Relaxed structures from a DFT study of the reaction GaCH3(g) → GaCH3* (adsorption of a growth species) on clean InN(11-20)

They can include metastable forms and reference structures, such as a clean host or a free molecule. Learned potentials proposed many of the starting structures, and made any amorphous part.

A slab (H16In40N40), relaxed in r2SCAN+rVV10 with the first 32 atoms held:
96
Lattice="12.2549 0 0 0 11.4112 0 0 0 25" pbc="T T F"
H 4.277 2.294 6
H 10.405 2.294 6
H 1.85 5.147 6
H 7.978 5.147 6
H 4.277 8 6
H 10.405 8 6
H 1.85 10.852 6
H 7.978 10.852 6
H 1.5 2.487 6.607
H 7.627 2.487 6.607
H 4.628 5.34 6.607
H 10.755 5.34 6.607
H 1.5 8.193 6.607
H 7.627 8.193 6.607
H 4.628 11.046 6.607
H 10.755 11.046 6.607
In 1.021 0 7.436
In 7.149 0 7.436
N 1.021 2.165 7.436
N 7.149 2.165 7.436
In 5.106 2.853 7.436
In 11.234 2.853 7.436
N 5.106 5.018 7.436
N 11.234 5.018 7.436
In 1.021 5.706 7.436
In 7.149 5.706 7.436
N 1.021 7.87 7.436
N 7.149 7.87 7.436
In 5.106 8.558 7.436
In 11.234 8.558 7.436
N 5.106 10.723 7.436
N 11.234 10.723 7.436
In 4.056 0.037 9.195
In 10.184 0.037 9.195
N 4.113 2.2 9.23
N 10.24 2.2 9.23
In 2.071 2.89 9.195
In 8.199 2.89 9.195
N 2.015 5.053 9.23
N 8.142 5.053 9.23
In 4.056 5.743 9.195
In 10.184 5.743 9.195
N 4.113 7.906 9.23
N 10.24 7.906 9.23
In 2.071 8.596 9.195
In 8.199 8.596 9.195
N 2.014 10.759 9.23
N 8.142 10.759 9.23
In 1.002 0.045 10.978
In 7.13 0.044 10.978
N 1.046 2.212 10.967
N 7.173 2.212 10.967
In 5.125 2.897 10.978
In 11.253 2.897 10.978
N 5.081 5.065 10.967
N 11.209 5.065 10.967
In 1.002 5.75 10.978
In 7.13 5.75 10.978
N 1.046 7.918 10.967
N 7.174 7.917 10.967
In 5.125 8.603 10.978
In 11.253 8.603 10.978
N 5.081 10.77 10.967
N 11.209 10.77 10.967
In 4.065 0.037 12.786
In 10.192 0.037 12.786
N 4.092 2.198 12.76
N 10.22 2.198 12.76
In 2.063 2.89 12.786
In 8.19 2.89 12.786
N 2.035 5.05 12.76
N 8.162 5.05 12.76
In 4.064 5.743 12.786
In 10.192 5.743 12.786
N 4.093 7.903 12.76
N 10.22 7.903 12.76
In 2.063 8.596 12.786
In 8.191 8.596 12.785
N 2.035 10.756 12.76
N 8.162 10.756 12.76
In 0.84 0.17 14.333
In 6.967 0.17 14.333
In 5.288 3.022 14.333
In 11.415 3.022 14.333
In 0.84 5.875 14.333
In 6.967 5.875 14.333
In 5.288 8.728 14.333
In 11.415 8.728 14.333
N 1.063 2.209 14.546
N 7.19 2.209 14.546
N 5.065 5.061 14.546
N 11.192 5.062 14.546
N 1.063 7.914 14.546
N 7.19 7.914 14.546
N 5.065 10.767 14.546
N 11.192 10.767 14.546

A slab (CGaH19In40N40), relaxed in r2SCAN+rVV10 with the first 32 atoms held:
101
Lattice="12.2549 0 0 0 11.4112 0 0 0 25" pbc="T T F"
H 4.277 2.294 6
H 10.405 2.294 6
H 1.85 5.147 6
H 7.978 5.147 6
H 4.277 8 6
H 10.405 8 6
H 1.85 10.852 6
H 7.978 10.852 6
H 1.5 2.487 6.607
H 7.627 2.487 6.607
H 4.628 5.34 6.607
H 10.755 5.34 6.607
H 1.5 8.193 6.607
H 7.627 8.193 6.607
H 4.628 11.046 6.607
H 10.755 11.046 6.607
In 1.021 0 7.436
In 7.149 0 7.436
N 1.021 2.165 7.436
N 7.149 2.165 7.436
In 5.106 2.853 7.436
In 11.234 2.853 7.436
N 5.106 5.018 7.436
N 11.234 5.018 7.436
In 1.021 5.706 7.436
In 7.149 5.706 7.436
N 1.021 7.87 7.436
N 7.149 7.87 7.436
In 5.106 8.558 7.436
In 11.234 8.558 7.436
N 5.106 10.723 7.436
N 11.234 10.723 7.436
In 4.056 0.036 9.195
In 10.181 0.033 9.196
N 4.112 2.2 9.23
N 10.234 2.199 9.228
In 2.072 2.89 9.194
In 8.195 2.892 9.196
N 2.017 5.051 9.227
N 8.141 5.056 9.237
In 4.056 5.747 9.191
In 10.182 5.754 9.186
N 4.11 7.907 9.226
N 10.252 7.913 9.241
In 2.068 8.598 9.194
In 8.204 8.591 9.198
N 2.015 10.761 9.229
N 8.14 10.756 9.23
In 1.003 0.048 10.974
In 7.127 0.041 10.977
N 1.046 2.215 10.965
N 7.163 2.212 10.966
In 5.113 2.896 10.982
In 11.25 2.868 10.977
N 11.222 5.04 10.956
N 5.065 5.063 10.973
In 1.008 5.761 10.964
In 7.111 5.753 10.978
N 1.048 7.921 10.963
N 7.159 7.917 10.962
In 5.111 8.604 10.98
In 11.259 8.624 11.015
N 5.077 10.773 10.97
N 11.208 10.791 10.971
In 10.167 5.79 12.667
In 4.063 0.038 12.791
N 4.081 2.201 12.769
N 10.211 2.189 12.772
In 2.042 2.862 12.8
In 8.18 2.881 12.779
N 2.004 5.025 12.76
N 8.162 5.045 12.763
In 4.041 5.749 12.785
N 4.064 7.909 12.756
N 10.226 7.925 12.754
In 2.021 8.631 12.801
In 8.196 8.594 12.773
N 2.031 10.788 12.762
N 8.157 10.759 12.759
In 10.203 11.403 12.819
In 0.782 0.107 14.338
In 6.97 0.17 14.335
In 5.282 3.021 14.335
In 11.379 3 14.346
In 6.946 5.871 14.332
In 0.89 5.962 14.294
In 5.282 8.725 14.316
N 1.01 2.176 14.545
N 5.045 5.06 14.542
N 7.189 7.909 14.537
N 1.005 7.979 14.525
N 5.069 10.766 14.548
N 7.19 2.215 14.555
N 11.18 5.103 14.565
N 11.164 10.687 14.571
In 11.192 8.586 14.69
Ga 10.211 6.338 15.75
H 8.475 4.445 16.194
C 8.844 5.314 16.756
H 8.012 5.932 17.099
H 9.331 4.904 17.648

A slab (CGaH19In40N40), relaxed in r2SCAN+rVV10 with the first 32 atoms held:
101
Lattice="12.2549 0 0 0 11.4112 0 0 0 25" pbc="T T F"
H 4.277 2.294 6
H 10.405 2.294 6
H 1.85 5.147 6
H 7.978 5.147 6
H 4.277 8 6
H 10.405 8 6
H 1.85 10.852 6
H 7.978 10.852 6
H 1.5 2.487 6.607
H 7.627 2.487 6.607
H 4.628 5.34 6.607
H 10.755 5.34 6.607
H 1.5 8.193 6.607
H 7.627 8.193 6.607
H 4.628 11.046 6.607
H 10.755 11.046 6.607
In 1.021 0 7.436
In 7.149 0 7.436
N 1.021 2.165 7.436
N 7.149 2.165 7.436
In 5.106 2.853 7.436
In 11.234 2.853 7.436
N 5.106 5.018 7.436
N 11.234 5.018 7.436
In 1.021 5.706 7.436
In 7.149 5.706 7.436
N 1.021 7.87 7.436
N 7.149 7.87 7.436
In 5.106 8.558 7.436
In 11.234 8.558 7.436
N 5.106 10.723 7.436
N 11.234 10.723 7.436
In 4.054 0.037 9.196
In 10.191 0.033 9.195
N 4.111 2.201 9.23
N 10.238 2.197 9.226
In 2.067 2.891 9.197
In 8.204 2.89 9.19
N 2.01 5.054 9.234
N 8.146 5.053 9.226
In 4.046 5.743 9.193
In 10.192 5.754 9.195
N 4.11 7.904 9.232
N 10.25 7.915 9.236
In 2.066 8.596 9.202
In 8.207 8.593 9.19
N 2.018 10.759 9.229
N 8.143 10.755 9.229
In 7.103 5.746 10.947
N 11.232 10.774 10.948
In 1.022 0.044 10.989
In 7.123 0.048 10.964
N 1.059 2.214 10.974
N 7.159 2.215 10.956
In 5.109 2.895 10.983
In 11.261 2.889 10.97
N 5.054 5.066 10.984
N 11.22 5.053 10.952
In 1.007 5.752 10.992
N 1.083 7.917 10.989
N 7.126 7.912 10.955
In 5.081 8.612 10.992
In 11.288 8.606 11
N 5.074 10.776 10.98
N 10.216 2.185 12.737
In 8.207 2.889 12.75
N 8.171 5.053 12.712
N 10.233 7.909 12.711
In 8.243 8.602 12.669
N 8.17 10.752 12.739
In 4.071 0.024 12.813
In 10.226 0.014 12.776
N 4.081 2.19 12.776
In 2.041 2.891 12.814
N 2 5.061 12.806
In 4.022 5.753 12.799
In 10.206 5.765 12.75
N 4.089 7.916 12.823
N 2.053 10.756 12.778
In 1.985 8.603 12.878
In 0.801 0.129 14.338
In 7.018 0.211 14.307
In 5.269 3.026 14.327
In 11.407 2.999 14.327
In 6.977 5.775 14.282
In 5.342 8.709 14.343
In 0.762 5.923 14.361
N 7.193 2.253 14.531
N 11.132 5.035 14.536
N 11.17 10.758 14.535
N 1.05 2.179 14.555
N 5.059 5.082 14.561
N 7.325 7.87 14.556
N 0.873 7.963 14.56
N 5.149 10.742 14.55
In 11.089 8.646 14.659
Ga 8.787 7.944 15.889
H 6.972 7.238 17.584
C 8.064 7.211 17.571
H 8.388 6.168 17.654
H 8.45 7.731 18.449

A slab (CGaH19In40N40), relaxed in r2SCAN+rVV10 with the first 32 atoms held:
101
Lattice="12.2549 0 0 0 11.4112 0 0 0 25" pbc="T T F"
H 4.277 2.294 6
H 10.405 2.294 6
H 1.85 5.147 6
H 7.978 5.147 6
H 4.277 8 6
H 10.405 8 6
H 1.85 10.852 6
H 7.978 10.852 6
H 1.5 2.487 6.607
H 7.627 2.487 6.607
H 4.628 5.34 6.607
H 10.755 5.34 6.607
H 1.5 8.193 6.607
H 7.627 8.193 6.607
H 4.628 11.046 6.607
H 10.755 11.046 6.607
In 1.021 0 7.436
In 7.149 0 7.436
N 1.021 2.165 7.436
N 7.149 2.165 7.436
In 5.106 2.853 7.436
In 11.234 2.853 7.436
N 5.106 5.018 7.436
N 11.234 5.018 7.436
In 1.021 5.706 7.436
In 7.149 5.706 7.436
N 1.021 7.87 7.436
N 7.149 7.87 7.436
In 5.106 8.558 7.436
In 11.234 8.558 7.436
N 5.106 10.723 7.436
N 11.234 10.723 7.436
In 4.054 0.037 9.196
In 10.191 0.033 9.195
N 4.111 2.201 9.23
N 10.238 2.196 9.226
In 2.068 2.891 9.197
In 8.204 2.889 9.189
N 2.011 5.054 9.233
N 8.147 5.053 9.225
In 4.047 5.743 9.193
In 10.193 5.754 9.196
N 4.11 7.905 9.232
N 10.249 7.914 9.235
In 2.066 8.596 9.202
In 8.206 8.593 9.19
N 2.018 10.759 9.229
N 8.143 10.755 9.23
In 7.103 5.745 10.946
N 11.231 10.773 10.949
In 1.021 0.044 10.989
In 7.122 0.049 10.965
N 1.06 2.214 10.974
N 7.159 2.215 10.957
In 5.109 2.895 10.983
In 11.262 2.888 10.97
N 5.055 5.066 10.984
N 11.222 5.052 10.951
In 1.009 5.751 10.992
N 1.082 7.916 10.988
N 7.125 7.912 10.955
In 5.08 8.614 10.993
In 11.288 8.605 10.999
N 5.073 10.778 10.981
N 10.216 2.182 12.736
In 8.208 2.89 12.75
N 8.174 5.055 12.71
N 10.232 7.906 12.709
In 8.242 8.598 12.668
N 8.167 10.749 12.742
In 4.068 0.027 12.814
In 10.223 0.011 12.777
N 4.083 2.194 12.777
In 2.042 2.89 12.814
N 2.005 5.06 12.805
In 4.027 5.755 12.799
In 10.211 5.763 12.752
N 4.085 7.919 12.823
N 2.051 10.756 12.777
In 1.981 8.603 12.877
In 0.798 0.125 14.339
In 7.011 0.214 14.305
In 5.274 3.035 14.325
In 11.408 2.995 14.326
In 6.992 5.787 14.282
In 5.331 8.714 14.347
In 0.766 5.92 14.361
N 7.194 2.255 14.529
N 11.138 5.03 14.534
N 11.168 10.752 14.536
N 1.052 2.175 14.555
N 5.072 5.092 14.558
N 7.315 7.881 14.562
N 0.87 7.96 14.559
N 5.142 10.747 14.553
In 11.085 8.636 14.656
Ga 8.746 8.1 15.908
C 7.926 7.842 17.68
H 6.904 8.231 17.69
H 7.879 6.768 17.885
H 8.498 8.305 18.483

A slab (CGaH19In40N40), relaxed in r2SCAN+rVV10 with the first 32 atoms held:
101
Lattice="12.2549 0 0 0 11.4112 0 0 0 25" pbc="T T F"
H 4.277 2.294 6
H 10.405 2.294 6
H 1.85 5.147 6
H 7.978 5.147 6
H 4.277 8 6
H 10.405 8 6
H 1.85 10.852 6
H 7.978 10.852 6
H 1.5 2.487 6.607
H 7.627 2.487 6.607
H 4.628 5.34 6.607
H 10.755 5.34 6.607
H 1.5 8.193 6.607
H 7.627 8.193 6.607
H 4.628 11.046 6.607
H 10.755 11.046 6.607
In 1.021 0 7.436
In 7.149 0 7.436
N 1.021 2.165 7.436
N 7.149 2.165 7.436
In 5.106 2.853 7.436
In 11.234 2.853 7.436
N 5.106 5.018 7.436
N 11.234 5.018 7.436
In 1.021 5.706 7.436
In 7.149 5.706 7.436
N 1.021 7.87 7.436
N 7.149 7.87 7.436
In 5.106 8.558 7.436
In 11.234 8.558 7.436
N 5.106 10.723 7.436
N 11.234 10.723 7.436
In 4.059 0.038 9.197
In 10.179 0.037 9.189
N 4.114 2.2 9.234
N 10.236 2.201 9.225
In 2.079 2.891 9.193
In 8.19 2.901 9.195
N 2.016 5.053 9.232
N 8.134 5.061 9.235
In 4.061 5.744 9.201
In 10.176 5.741 9.189
N 4.11 7.907 9.229
N 10.241 7.903 9.232
In 2.074 8.597 9.196
In 8.192 8.591 9.195
N 2.015 10.761 9.231
N 8.143 10.755 9.226
N 7.158 2.199 10.949
In 11.277 2.893 10.947
N 7.153 7.919 10.948
In 1.017 0.044 10.983
In 7.119 0.035 10.97
N 1.069 2.215 10.984
In 5.116 2.897 10.993
N 5.046 5.062 10.986
N 11.26 5.06 10.953
In 1.05 5.764 10.993
In 7.094 5.751 10.998
N 1.055 7.928 10.981
In 5.108 8.602 10.989
In 11.261 8.608 10.968
N 5.067 10.771 10.975
N 11.222 10.775 10.957
In 10.172 0.038 12.75
N 10.204 2.204 12.71
N 8.15 5.052 12.708
In 10.141 5.744 12.661
N 10.219 7.896 12.748
N 8.165 10.738 12.735
In 4.083 0.038 12.815
N 4.115 2.208 12.805
In 2.094 2.907 12.798
In 8.167 2.908 12.752
N 2.045 5.069 12.821
N 4.079 7.902 12.776
In 2.063 8.591 12.813
In 8.161 8.568 12.776
N 2.041 10.759 12.779
In 4.149 5.748 12.874
In 6.971 0.136 14.324
In 0.852 0.193 14.325
In 11.374 2.943 14.287
In 0.807 5.869 14.349
In 5.33 8.679 14.338
In 11.38 8.779 14.307
In 5.355 3.063 14.362
N 7.235 2.171 14.529
N 7.216 7.896 14.534
N 11.188 10.818 14.529
N 1.043 2.25 14.557
N 11.08 5.038 14.561
N 5.261 5.105 14.556
N 0.993 7.903 14.554
N 5.073 10.729 14.554
In 7.297 5.775 14.654
Ga 9.681 5.44 15.892
H 11.365 6.543 17.454
C 10.596 5.78 17.604
H 11.103 4.867 17.927
H 9.924 6.107 18.396

A slab (CGaH19In40N40), relaxed in r2SCAN+rVV10 with the first 32 atoms held:
101
Lattice="12.2549 0 0 0 11.4112 0 0 0 25" pbc="T T F"
H 4.277 2.294 6
H 10.405 2.294 6
H 1.85 5.147 6
H 7.978 5.147 6
H 4.277 8 6
H 10.405 8 6
H 1.85 10.852 6
H 7.978 10.852 6
H 1.5 2.487 6.607
H 7.627 2.487 6.607
H 4.628 5.34 6.607
H 10.755 5.34 6.607
H 1.5 8.193 6.607
H 7.627 8.193 6.607
H 4.628 11.046 6.607
H 10.755 11.046 6.607
In 1.021 0 7.436
In 7.149 0 7.436
N 1.021 2.165 7.436
N 7.149 2.165 7.436
In 5.106 2.853 7.436
In 11.234 2.853 7.436
N 5.106 5.018 7.436
N 11.234 5.018 7.436
In 1.021 5.706 7.436
In 7.149 5.706 7.436
N 1.021 7.87 7.436
N 7.149 7.87 7.436
In 5.106 8.558 7.436
In 11.234 8.558 7.436
N 5.106 10.723 7.436
N 11.234 10.723 7.436
In 4.056 0.04 9.193
In 10.183 0.039 9.196
N 4.112 2.2 9.228
N 10.239 2.202 9.232
In 2.072 2.892 9.193
In 8.199 2.903 9.191
N 2.017 5.054 9.228
N 8.136 5.065 9.242
In 4.06 5.741 9.196
In 10.182 5.74 9.199
N 4.111 7.905 9.227
N 10.244 7.905 9.234
In 2.071 8.597 9.192
In 8.202 8.59 9.192
N 2.015 10.759 9.23
N 8.144 10.752 9.228
In 1.002 0.047 10.975
In 7.132 0.052 10.968
N 1.043 2.214 10.964
N 7.173 2.213 10.958
In 5.128 2.902 10.971
In 11.252 2.904 10.978
N 5.088 5.065 10.959
N 11.215 5.072 10.974
In 1.014 5.749 10.98
In 7.134 5.74 11.024
N 1.05 7.918 10.966
N 7.175 7.913 10.969
In 5.131 8.605 10.963
In 11.257 8.6 10.981
N 5.085 10.77 10.965
N 11.21 10.768 10.968
N 4.083 2.193 12.741
N 4.108 7.898 12.749
In 8.198 8.61 12.744
In 4.061 0.042 12.776
In 10.201 0.045 12.787
N 10.226 2.204 12.765
In 2.063 2.904 12.775
In 8.192 2.891 12.772
N 8.157 5.048 12.788
N 2.073 5.062 12.751
In 4.126 5.734 12.804
In 10.183 5.735 12.794
N 10.222 7.903 12.778
In 2.077 8.593 12.773
N 2.036 10.754 12.757
N 8.171 10.767 12.751
In 0.848 0.185 14.327
In 6.969 0.174 14.319
In 5.256 3.005 14.33
In 11.416 3.039 14.336
In 0.871 5.871 14.318
In 5.256 8.75 14.303
In 11.46 8.732 14.318
N 1.066 2.224 14.542
N 7.178 2.212 14.532
N 5.116 5.048 14.539
N 1.097 7.912 14.546
N 7.157 7.912 14.49
N 11.205 10.767 14.547
N 11.215 5.083 14.552
In 7.141 5.599 14.637
N 5.058 10.786 14.554
Ga 8.195 7.429 16.043
H 9.52 9.591 16.424
C 9.066 8.846 17.086
H 8.268 9.345 17.647
H 9.807 8.48 17.795

A slab (CGaH19In40N40), relaxed in r2SCAN+rVV10 with the first 32 atoms held:
101
Lattice="12.2549 0 0 0 11.4112 0 0 0 25" pbc="T T F"
H 4.277 2.294 6
H 10.405 2.294 6
H 1.85 5.147 6
H 7.978 5.147 6
H 4.277 8 6
H 10.405 8 6
H 1.85 10.852 6
H 7.978 10.852 6
H 1.5 2.487 6.607
H 7.627 2.487 6.607
H 4.628 5.34 6.607
H 10.755 5.34 6.607
H 1.5 8.193 6.607
H 7.627 8.193 6.607
H 4.628 11.046 6.607
H 10.755 11.046 6.607
In 1.021 0 7.436
In 7.149 0 7.436
N 1.021 2.165 7.436
N 7.149 2.165 7.436
In 5.106 2.853 7.436
In 11.234 2.853 7.436
N 5.106 5.018 7.436
N 11.234 5.018 7.436
In 1.021 5.706 7.436
In 7.149 5.706 7.436
N 1.021 7.87 7.436
N 7.149 7.87 7.436
In 5.106 8.558 7.436
In 11.234 8.558 7.436
N 5.106 10.723 7.436
N 11.234 10.723 7.436
In 4.056 0.036 9.187
In 10.18 0.035 9.192
N 4.112 2.201 9.226
N 10.238 2.198 9.227
In 2.074 2.893 9.191
In 8.199 2.889 9.191
N 2.021 5.055 9.228
N 8.145 5.053 9.222
In 10.186 5.745 9.193
In 4.06 5.754 9.197
N 10.233 7.906 9.229
In 2.086 8.596 9.191
In 8.188 8.591 9.212
N 2.015 10.758 9.227
N 8.141 10.752 9.229
N 4.134 7.917 9.257
N 5.082 10.768 10.948
In 0.998 0.048 10.969
In 7.126 0.035 10.972
N 1.044 2.215 10.96
N 7.167 2.203 10.955
In 5.122 2.905 10.97
In 11.253 2.897 10.971
N 5.077 5.075 10.977
N 11.217 5.064 10.961
In 1.009 5.75 10.974
In 7.125 5.752 10.955
N 1.048 7.916 10.956
N 7.175 7.918 11.014
In 5.123 8.609 11.045
In 11.254 8.605 10.971
N 11.207 10.771 10.963
N 4.074 2.202 12.734
N 8.19 5.031 12.704
N 2.023 10.754 12.748
In 4.056 0.037 12.751
In 10.196 0.032 12.785
N 10.225 2.192 12.754
In 2.054 2.898 12.778
In 8.194 2.868 12.765
N 2.036 5.059 12.766
In 4.064 5.755 12.804
In 10.208 5.751 12.774
N 4.096 7.917 12.83
N 10.229 7.909 12.756
In 2.054 8.592 12.77
In 8.193 8.599 12.819
N 8.168 10.746 12.758
In 0.841 0.175 14.325
In 6.936 0.157 14.298
In 5.275 2.982 14.312
In 11.41 3.026 14.328
In 7 5.782 14.269
In 0.838 5.881 14.337
In 11.424 8.731 14.329
N 1.059 2.214 14.544
N 7.192 2.198 14.529
N 5.089 5.031 14.545
N 11.187 5.066 14.548
N 5.05 10.773 14.48
N 7.256 7.841 14.596
N 1.073 7.92 14.551
N 11.193 10.769 14.552
In 4.929 8.693 14.661
Ga 6.605 7.955 16.402
H 8.741 7.26 17.567
C 7.724 7.44 17.923
H 7.329 6.525 18.369
H 7.733 8.216 18.688

A slab (CGaH19In40N40), relaxed in r2SCAN+rVV10 with the first 32 atoms held:
101
Lattice="12.2549 0 0 0 11.4112 0 0 0 25" pbc="T T F"
H 4.277 2.294 6
H 10.405 2.294 6
H 1.85 5.147 6
H 7.978 5.147 6
H 4.277 8 6
H 10.405 8 6
H 1.85 10.852 6
H 7.978 10.852 6
H 1.5 2.487 6.607
H 7.627 2.487 6.607
H 4.628 5.34 6.607
H 10.755 5.34 6.607
H 1.5 8.193 6.607
H 7.627 8.193 6.607
H 4.628 11.046 6.607
H 10.755 11.046 6.607
In 1.021 0 7.436
In 7.149 0 7.436
N 1.021 2.165 7.436
N 7.149 2.165 7.436
In 5.106 2.853 7.436
In 11.234 2.853 7.436
N 5.106 5.018 7.436
N 11.234 5.018 7.436
In 1.021 5.706 7.436
In 7.149 5.706 7.436
N 1.021 7.87 7.436
N 7.149 7.87 7.436
In 5.106 8.558 7.436
In 11.234 8.558 7.436
N 5.106 10.723 7.436
N 11.234 10.723 7.436
In 4.057 0.036 9.192
In 10.181 0.041 9.19
N 4.11 2.2 9.223
N 10.233 2.203 9.227
In 2.069 2.891 9.194
In 8.194 2.903 9.198
N 2.024 5.053 9.228
In 4.068 5.737 9.215
In 10.168 5.743 9.189
N 4.115 7.898 9.229
N 10.24 7.905 9.227
In 2.076 8.593 9.192
In 8.199 8.595 9.187
N 2.018 10.756 9.227
N 8.143 10.759 9.226
N 8.119 5.065 9.259
N 7.172 7.916 10.946
In 1.004 0.043 10.971
In 7.131 0.055 10.968
N 1.037 2.21 10.961
N 7.177 2.225 10.978
In 5.128 2.898 10.958
In 11.246 2.895 10.974
N 5.079 5.064 11.021
N 11.209 5.061 10.95
In 1.002 5.752 10.968
In 7.131 5.757 11.05
N 1.051 7.918 10.963
In 5.128 8.592 10.974
In 11.261 8.608 10.966
N 5.088 10.76 10.956
N 11.212 10.775 10.959
N 4.062 2.173 12.703
N 10.233 7.9 12.743
In 8.202 8.601 12.742
N 8.182 10.764 12.729
In 4.06 0.011 12.766
In 10.201 0.047 12.777
N 10.215 2.208 12.765
In 2.046 2.898 12.775
In 8.185 2.906 12.808
N 2.022 5.055 12.751
N 8.16 5.07 12.833
In 4.061 5.742 12.829
In 10.206 5.739 12.76
N 4.091 7.888 12.764
In 2.061 8.587 12.788
N 2.029 10.746 12.755
In 6.98 0.128 14.308
In 0.841 0.171 14.327
In 5.239 2.918 14.282
In 11.412 3.029 14.336
In 0.833 5.873 14.33
In 5.328 8.711 14.299
In 11.411 8.729 14.323
N 1.061 2.212 14.545
N 7.157 2.179 14.543
N 11.178 5.07 14.55
N 7.219 7.93 14.478
N 5.065 10.753 14.528
N 11.193 10.769 14.542
N 4.892 4.951 14.635
N 1.059 7.912 14.552
In 7.392 5.857 14.69
Ga 5.658 5.111 16.361
H 3.653 4.422 17.734
C 4.686 4.658 17.992
H 5.152 3.791 18.464
H 4.708 5.484 18.704
